Relaxed crystal structures

Cs2KCoF6 (Fm-3m), relaxed in r2SCAN+rVV10:
{"group": "Fm-3m", "cell": {"a": 8.796}, "sites": [["Cs", "8c", 0.25, 0.25, 0.25], ["Co", "4a", 0, 0, 0], ["K", "4b", 0.5, 0.5, 0.5], ["F", "24e", 0.2103, 0, 0]]}

Cs2AgRhF6 (Fm-3m), relaxed in r2SCAN+rVV10:
{"group": "Fm-3m", "cell": {"a": 8.774}, "sites": [["Cs", "8c", 0.25, 0.25, 0.25], ["Rh", "4a", 0, 0, 0], ["Ag", "4b", 0.5, 0.5, 0.5], ["F", "24e", 0.2279, 0, 0]]}

Cs2KRhCl6 (Fm-3m), relaxed in r2SCAN+rVV10:
{"group": "Fm-3m", "cell": {"a": 10.53}, "sites": [["Cs", "8c", 0.25, 0.25, 0.25], ["Rh", "4a", 0, 0, 0], ["K", "4b", 0.5, 0.5, 0.5], ["Cl", "24e", 0.2228, 0, 0]]}
